Relaxed structures: Pnnm FeP2(101) on Fd-3m Ge(100)

1 cell of FeP2(101) on 2 of Ge(100), with [010] along [001]; the film is strained by +0.8% and +0.7% in the plane and −0.1% along its normal. The learned potential PET-MAD placed the film on the substrate, for up to three pairs of terminations. DFT then relaxed up to 6 Å on each side of the interface, with the rest of the substrate held and the rest of the film rigid, and the same atoms of each slab alone.

The strained slab of Pnnm FeP2(101) alone (20 Fe and 40 P atoms), relaxed in r2SCAN+rVV10:
60
Lattice="4.0008 4.0008 0 -4.0008 4.0008 0 0 0 35.84" pbc="T T F"
P 0.95 4.006 6.977
P -0.161 6.896 6.976
Fe 1.873 2.062 7.307
Fe 1.783 5.973 7.306
P -0.171 1.08 7.53
P -1.236 4.016 7.53
P 1.847 3.051 9.235
P 0.793 5.999 9.234
Fe -1.203 5.033 9.615
Fe 2.812 5.048 9.615
P -0.259 3.05 10.021
P -3.206 4.104 10.02
P 1.74 5.066 11.583
P -1.22 6.105 11.582
Fe -0.27 4.114 11.99
Fe 3.731 4.115 11.99
P 0.687 2.117 12.394
P -2.276 3.161 12.392
P 2.668 4.136 13.957
P -0.294 5.179 13.955
Fe 0.662 3.182 14.362
Fe 0.663 7.184 14.362
P -1.344 2.229 14.765
P -2.381 5.185 14.766
P 0.638 4.247 16.328
P -0.401 7.205 16.329
Fe 1.595 2.249 16.735
Fe 1.595 6.251 16.735
P -0.412 1.297 17.137
P -1.449 4.253 17.139
P 1.57 3.314 18.7
P 0.532 6.272 18.702
Fe -1.474 5.318 19.108
Fe 2.527 5.319 19.108
P -0.517 3.321 19.512
P -3.481 4.365 19.51
P 1.464 5.34 21.075
P -1.498 6.383 21.073
Fe -0.542 4.386 21.48
Fe 3.459 4.387 21.48
P 0.415 2.389 21.884
P -2.549 3.433 21.882
P 2.396 4.408 23.447
P -0.566 5.451 23.445
Fe 0.39 3.454 23.853
Fe 0.391 7.456 23.853
P 1.347 1.456 24.257
P -1.616 2.501 24.255
P 3.322 3.465 25.811
P 0.381 4.525 25.812
Fe 1.317 2.541 26.192
Fe 1.303 6.533 26.192
P -0.697 1.571 26.591
P -1.722 4.542 26.595
P 1.345 3.581 28.346
P 0.271 6.508 28.349
Fe -1.765 5.543 28.486
Fe 2.31 5.618 28.485
P 0.256 0.71 28.823
P -0.855 3.597 28.821
